Relaxed structures from a DFT study of C substituting for Si at the Σ9 (221)[1-10] symmetric tilt grain boundary in fluorite CoSi2

They can include metastable forms and reference structures, such as a clean host or a free molecule. Learned potentials proposed many of the starting structures, and made any amorphous part.

A slab (CCo84Si167), relaxed in r2SCAN with the first 42 atoms held:
252
Lattice="11.276 0 0 0 11.276 0 0 0 37.57" pbc="T T F"
Si 0.838 6.887 16.794
Si 4.597 6.887 16.794
Si 8.356 6.887 16.794
Si 2.748 1.218 16.913
Si 6.507 1.218 16.913
Si 10.266 1.218 16.913
Co 0.875 2.453 17.428
Co 4.633 2.453 17.428
Co 8.392 2.453 17.428
Si 2.754 3.601 17.701
Si 6.513 3.601 17.701
Si 10.271 3.601 17.701
Si 0.875 9.292 17.97
Si 4.634 9.292 17.97
Si 8.392 9.292 17.97
Co 2.731 10.625 18.199
Co 6.49 10.625 18.199
Co 10.249 10.625 18.199
Si 0.838 0.519 18.541
Si 4.596 0.519 18.541
Si 8.355 0.519 18.541
Si 1.045 6.157 19.025
Si 4.804 6.157 19.025
Si 8.562 6.157 19.025
Co 2.91 4.987 19.367
Co 6.669 4.987 19.367
Co 10.427 4.987 19.367
Si 1.008 3.654 19.596
Si 4.766 3.654 19.596
Si 8.525 3.654 19.596
Si 2.888 9.239 19.865
Si 6.646 9.239 19.865
Si 10.405 9.239 19.865
Co 1.008 8.091 20.138
Co 4.767 8.091 20.138
Co 8.525 8.091 20.138
Si 2.893 6.856 20.653
Si 6.652 6.856 20.653
Si 10.41 6.856 20.653
Si 1.044 1.249 20.772
Si 4.803 1.249 20.772
Si 8.562 1.249 20.772
Si 2.748 5.024 6.491
Si 6.506 5.024 6.491
Si 10.265 5.024 6.491
Co 0.868 6.328 6.803
Co 4.626 6.328 6.803
Co 8.385 6.328 6.803
Si 2.747 7.515 7.316
Si 6.506 7.515 7.316
Si 10.265 7.515 7.316
Si 0.867 1.932 7.374
Si 4.626 1.932 7.374
Si 8.385 1.932 7.374
Co 2.746 3.15 7.702
Co 6.505 3.15 7.702
Co 10.263 3.15 7.702
Si 0.867 4.426 8.098
Si 4.625 4.426 8.098
Si 8.384 4.426 8.098
Si 2.746 10.045 8.156
Si 6.505 10.045 8.156
Si 10.263 10.045 8.156
Co 0.866 11.248 8.527
Co 4.625 11.248 8.527
Co 8.383 11.248 8.527
Si 2.746 1.25 8.993
Si 6.504 1.25 8.993
Si 10.263 1.25 8.993
Si 0.869 6.908 9.006
Si 4.627 6.908 9.006
Si 8.386 6.908 9.006
Co 2.748 8.148 9.487
Co 6.506 8.148 9.487
Co 10.265 8.148 9.487
Si 2.745 3.778 9.894
Si 6.504 3.778 9.894
Si 10.263 3.778 9.894
Si 0.867 9.398 9.897
Si 4.625 9.398 9.897
Si 8.384 9.398 9.897
Co 0.865 5.031 10.329
Co 4.624 5.031 10.329
Co 8.383 5.031 10.329
Si 0.864 0.62 10.741
Si 4.622 0.62 10.741
Si 8.381 0.62 10.741
Si 2.744 6.264 10.802
Si 6.502 6.264 10.802
Si 10.261 6.264 10.802
Co 2.742 1.88 11.198
Co 6.5 1.88 11.198
Co 10.259 1.88 11.198
Si 0.861 3.137 11.651
Si 4.62 3.137 11.651
Si 8.379 3.137 11.652
Si 2.741 8.77 11.697
Si 6.499 8.77 11.698
Si 10.258 8.77 11.697
Co 0.862 10.028 12.105
Co 4.62 10.028 12.105
Co 8.379 10.028 12.105
Si 2.741 0.001 12.517
Si 6.499 0.001 12.517
Si 10.258 0.001 12.517
Si 0.86 5.641 12.553
Si 4.619 5.641 12.553
Si 8.377 5.641 12.553
Co 2.739 6.886 13.025
Co 6.497 6.886 13.026
Co 10.256 6.886 13.025
Si 2.738 2.519 13.41
Si 6.497 2.519 13.41
Si 10.255 2.519 13.41
Si 0.857 8.155 13.439
Si 4.616 8.155 13.439
Si 8.375 8.155 13.439
Co 0.857 3.772 13.885
Co 4.615 3.772 13.885
Co 8.374 3.772 13.885
Si 0.859 10.637 14.316
Si 4.618 10.637 14.316
Si 8.376 10.637 14.316
Si 2.734 5.017 14.364
Si 6.493 5.017 14.365
Si 10.251 5.017 14.364
Co 2.738 0.627 14.716
Co 6.497 0.627 14.717
Co 10.255 0.627 14.717
Si 0.858 1.861 15.167
Si 4.616 1.861 15.167
Si 8.375 1.861 15.167
Si 2.726 7.503 15.214
Si 6.485 7.503 15.215
Si 10.244 7.503 15.214
Co 0.852 8.763 15.686
Co 4.61 8.762 15.686
Co 8.369 8.762 15.686
Si 2.732 10.016 16.049
Si 6.491 10.016 16.049
Si 10.25 10.016 16.049
Si 0.854 4.339 16.059
Si 4.613 4.339 16.059
Si 8.371 4.339 16.059
Co 2.723 5.628 16.665
Co 6.48 5.629 16.669
Co 10.239 5.629 16.665
Co 2.92 11.272 20.89
Co 6.681 11.272 20.882
Co 10.438 11.271 20.898
Si 2.907 4.368 21.515
Si 6.671 4.371 21.517
Si 10.427 4.375 21.518
Si 1.03 9.979 21.513
Si 4.789 9.983 21.491
Si 8.55 9.98 21.499
Co 1.029 3.122 21.879
Co 4.789 3.119 21.885
Co 8.557 3.118 21.89
Si 6.678 1.866 22.345
Si 2.913 1.86 22.366
Si 10.439 1.856 22.38
Si 1.025 7.505 22.405
Si 4.788 7.493 22.393
Si 8.544 7.497 22.398
Co 2.907 6.258 22.838
Co 6.667 6.256 22.847
Co 10.424 6.264 22.847
Si 2.914 10.663 23.195
Si 6.676 10.659 23.184
Si 10.432 10.661 23.203
Si 1.026 4.995 23.256
Si 4.787 4.994 23.257
Si 8.549 4.995 23.261
Co 1.034 9.425 23.701
Co 4.798 9.417 23.656
Co 8.553 9.416 23.67
Si 1.035 2.514 24.122
Si 4.786 2.508 24.132
Si 8.576 2.507 24.139
Si 2.92 8.158 24.121
Si 6.677 8.154 24.137
Si 10.425 8.154 24.152
Co 6.684 1.247 24.525
Co 2.9 1.24 24.568
Co 10.461 1.228 24.594
Si 4.805 0.009 24.988
Si 2.904 5.619 25.034
Si 6.67 5.629 25.047
Si 8.554 11.274 25.019
Si 10.427 5.643 25.052
Si 1.048 11.248 25.095
Co 1.025 4.368 25.464
Co 4.783 4.374 25.475
Co 8.56 4.378 25.479
Si 6.673 3.129 25.845
Si 2.909 3.124 25.911
Si 10.424 3.121 25.927
Si 1.036 8.767 25.904
Si 4.826 8.775 25.866
Si 8.538 8.783 25.894
Co 2.926 7.511 26.312
Co 6.676 7.519 26.351
Co 10.422 7.535 26.363
Si 2.917 0.64 26.77
Si 6.691 0.649 26.752
Si 10.442 0.613 26.798
Si 1.03 6.266 26.781
Si 4.796 6.264 26.808
Si 8.543 6.264 26.822
Co 4.821 10.69 27.207
Co 8.567 10.674 27.255
Si 3.026 9.39 27.507
Co 1.083 10.558 27.457
Si 10.411 9.389 27.648
Si 1.011 3.795 27.668
Si 4.77 3.799 27.702
Si 8.539 3.787 27.702
Si 6.679 9.41 27.66
Co 6.654 2.547 28.05
Co 2.882 2.526 28.172
Co 10.425 2.514 28.193
Si 1.019 1.31 28.467
Si 4.812 1.29 28.549
Si 2.881 6.961 28.527
Si 8.491 1.286 28.572
Si 6.651 6.915 28.554
Si 10.377 6.936 28.57
Co 1.007 5.66 29.003
Co 4.741 5.696 29.047
Co 8.53 5.666 29.058
C 0.852 9.48 29.08
Si 2.875 4.485 29.345
Si 6.631 4.439 29.418
Si 10.418 4.476 29.361
Si 4.765 10.092 29.429
Si 8.49 10.073 29.473
Co 2.644 9.032 29.693
Co 6.61 8.79 29.86
Co 10.506 8.945 29.877
Si 0.993 7.556 30.128
Si 4.64 7.689 30.149
Co 0.962 11.01 30.097
Si 10.478 1.493 30.182
Si 2.807 1.555 30.173
Si 6.632 1.908 30.231
Si 8.565 7.641 30.211
Co 4.773 0.673 30.777
Co 8.471 0.678 30.798
Si 6.622 10.678 31.058
Si 2.993 10.664 31.191
Si 10.22 10.659 31.294

A slab (CCo84Si167), relaxed in r2SCAN with the first 42 atoms held:
252
Lattice="11.276 0 0 0 11.276 0 0 0 37.57" pbc="T T F"
Si 0.838 6.887 16.794
Si 4.597 6.887 16.794
Si 8.356 6.887 16.794
Si 2.748 1.218 16.913
Si 6.507 1.218 16.913
Si 10.266 1.218 16.913
Co 0.875 2.453 17.428
Co 4.633 2.453 17.428
Co 8.392 2.453 17.428
Si 2.754 3.601 17.701
Si 6.513 3.601 17.701
Si 10.271 3.601 17.701
Si 0.875 9.292 17.97
Si 4.634 9.292 17.97
Si 8.392 9.292 17.97
Co 2.731 10.625 18.199
Co 6.49 10.625 18.199
Co 10.249 10.625 18.199
Si 0.838 0.519 18.541
Si 4.596 0.519 18.541
Si 8.355 0.519 18.541
Si 1.045 6.157 19.025
Si 4.804 6.157 19.025
Si 8.562 6.157 19.025
Co 2.91 4.987 19.367
Co 6.669 4.987 19.367
Co 10.427 4.987 19.367
Si 1.008 3.654 19.596
Si 4.766 3.654 19.596
Si 8.525 3.654 19.596
Si 2.888 9.239 19.865
Si 6.646 9.239 19.865
Si 10.405 9.239 19.865
Co 1.008 8.091 20.138
Co 4.767 8.091 20.138
Co 8.525 8.091 20.138
Si 2.893 6.856 20.653
Si 6.652 6.856 20.653
Si 10.41 6.856 20.653
Si 1.044 1.249 20.772
Si 4.803 1.249 20.772
Si 8.562 1.249 20.772
Si 2.748 5.023 6.491
Si 6.506 5.023 6.49
Si 10.265 5.023 6.49
Co 0.867 6.327 6.803
Co 4.626 6.327 6.803
Co 8.385 6.327 6.803
Si 2.747 7.514 7.315
Si 6.506 7.514 7.315
Si 10.265 7.514 7.316
Si 0.867 1.931 7.374
Si 4.626 1.931 7.374
Si 8.385 1.931 7.374
Co 2.746 3.149 7.701
Co 6.505 3.149 7.701
Co 10.263 3.149 7.701
Si 0.867 4.425 8.098
Si 4.625 4.425 8.097
Si 8.384 4.424 8.098
Si 2.746 10.044 8.155
Si 6.505 10.044 8.155
Si 10.263 10.044 8.155
Co 0.866 11.247 8.526
Co 4.625 11.247 8.526
Co 8.383 11.247 8.526
Si 2.746 1.249 8.993
Si 6.504 1.249 8.992
Si 10.263 1.249 8.993
Si 0.868 6.907 9.006
Si 4.627 6.907 9.006
Si 8.386 6.907 9.006
Co 2.748 8.146 9.486
Co 6.506 8.147 9.487
Co 10.265 8.147 9.487
Si 2.745 3.777 9.894
Si 6.504 3.777 9.894
Si 10.263 3.777 9.894
Si 0.867 9.397 9.897
Si 4.625 9.397 9.897
Si 8.384 9.397 9.897
Co 0.865 5.03 10.329
Co 4.624 5.03 10.329
Co 8.383 5.03 10.329
Si 0.864 0.619 10.74
Si 4.622 0.619 10.74
Si 8.381 0.619 10.74
Si 2.744 6.263 10.802
Si 6.502 6.263 10.802
Si 10.261 6.263 10.802
Co 2.742 1.879 11.198
Co 6.5 1.879 11.197
Co 10.259 1.879 11.197
Si 0.861 3.136 11.651
Si 4.62 3.136 11.651
Si 8.379 3.136 11.651
Si 2.74 8.769 11.697
Si 6.499 8.769 11.697
Si 10.258 8.769 11.697
Co 0.862 10.028 12.105
Co 4.62 10.028 12.104
Co 8.379 10.027 12.105
Si 2.741 0.001 12.517
Si 6.499 0.001 12.517
Si 10.258 0.001 12.517
Si 0.86 5.641 12.553
Si 4.619 5.641 12.553
Si 8.377 5.641 12.553
Co 2.739 6.886 13.024
Co 6.497 6.886 13.025
Co 10.256 6.886 13.025
Si 2.738 2.518 13.41
Si 6.497 2.518 13.409
Si 10.255 2.518 13.409
Si 0.857 8.155 13.439
Si 4.616 8.155 13.439
Si 8.375 8.154 13.439
Co 0.857 3.771 13.885
Co 4.615 3.771 13.884
Co 8.374 3.771 13.884
Si 0.859 10.637 14.316
Si 4.618 10.637 14.315
Si 8.376 10.637 14.316
Si 2.734 5.016 14.363
Si 6.493 5.016 14.364
Si 10.251 5.016 14.364
Co 2.738 0.626 14.717
Co 6.497 0.627 14.717
Co 10.255 0.626 14.717
Si 0.858 1.861 15.167
Si 4.617 1.861 15.167
Si 8.375 1.861 15.167
Si 2.727 7.503 15.213
Si 6.485 7.503 15.214
Si 10.244 7.503 15.214
Co 0.852 8.763 15.686
Co 4.61 8.763 15.686
Co 8.369 8.763 15.686
Si 2.732 10.015 16.049
Si 6.491 10.016 16.049
Si 10.25 10.015 16.049
Si 0.855 4.339 16.059
Si 4.613 4.339 16.059
Si 8.372 4.339 16.059
Co 2.722 5.629 16.662
Co 6.481 5.628 16.665
Co 10.239 5.628 16.665
Co 2.92 11.269 20.919
Co 6.681 11.269 20.884
Co 10.437 11.268 20.895
Si 2.906 4.378 21.519
Si 6.665 4.378 21.515
Si 10.434 4.38 21.517
Si 1.03 9.977 21.506
Si 4.788 9.977 21.497
Si 8.549 9.975 21.501
Co 1.034 3.125 21.889
Co 4.787 3.127 21.878
Co 8.555 3.13 21.87
Si 6.677 1.873 22.324
Si 10.438 1.867 22.345
Si 2.917 1.866 22.377
Si 1.027 7.499 22.4
Si 4.78 7.489 22.394
Si 8.548 7.489 22.398
Co 6.662 6.259 22.848
Co 2.899 6.258 22.852
Co 10.436 6.256 22.861
Si 8.548 5.003 23.239
Si 2.909 10.668 23.219
Si 6.674 10.65 23.18
Si 10.43 10.653 23.194
Si 1.034 4.984 23.297
Si 4.782 4.995 23.27
Co 1.031 9.413 23.68
Co 4.792 9.404 23.662
Co 8.552 9.402 23.673
Si 1.038 2.517 24.135
Si 4.789 2.529 24.12
Si 8.562 2.53 24.11
Si 2.907 8.158 24.146
Si 6.67 8.151 24.151
Si 10.431 8.153 24.161
Co 6.681 1.259 24.495
Co 10.432 1.252 24.53
Co 2.916 1.271 24.599
Si 4.809 0.011 24.949
Si 1.029 0.003 25.009
Si 8.559 0.002 24.984
Si 2.904 5.64 25.05
Si 6.653 5.644 25.05
Si 10.471 5.631 25.066
Co 8.564 4.412 25.446
Co 1.076 4.342 25.543
Co 4.762 4.378 25.493
Si 6.685 3.158 25.792
Si 10.424 3.135 25.854
Si 1.024 8.785 25.912
Si 4.784 8.754 25.885
Si 8.554 8.766 25.904
Si 2.935 3.099 26.011
Co 2.901 7.518 26.358
Co 6.667 7.521 26.374
Co 10.438 7.517 26.379
Si 6.716 0.615 26.687
Si 2.899 0.634 26.802
Si 10.413 0.629 26.751
Si 1.032 6.254 26.848
Si 4.786 6.271 26.822
Si 8.548 6.271 26.826
Co 4.796 10.665 27.146
Co 1.024 10.69 27.238
Co 8.553 10.659 27.217
Si 2.903 9.421 27.637
Si 4.798 3.785 27.707
Si 8.594 3.813 27.672
Si 6.664 9.428 27.651
Si 10.421 9.417 27.679
Si 1.108 3.72 27.768
Co 6.729 2.553 27.948
Co 10.469 2.523 28.05
Si 4.954 1.288 28.291
Si 8.554 1.302 28.498
Si 1.009 1.258 28.57
Co 3.003 2.376 28.555
Si 2.89 6.925 28.572
Si 10.413 6.902 28.593
Si 6.657 6.959 28.599
Co 4.8 5.659 29.036
Co 1.023 5.613 29.065
Co 8.525 5.658 29.05
Si 6.666 4.395 29.414
Si 10.397 4.409 29.437
Si 2.941 4.508 29.419
Si 4.695 10.135 29.385
Si 8.498 10.103 29.449
Si 0.944 10.057 29.46
Co 2.86 8.839 29.845
Co 10.374 8.806 29.886
Co 6.574 8.922 29.883
C 2.574 1.36 30.084
Si 6.582 2.007 30.218
Si 1.002 7.575 30.207
Si 4.736 7.616 30.172
Si 8.471 7.621 30.201
Si 10.347 1.903 30.255
Co 4.419 0.978 30.361
Co 0.967 0.705 30.729
Co 8.43 0.736 30.672
Si 2.839 10.753 31.002
Si 6.419 10.938 30.963
Si 10.322 10.739 31.068
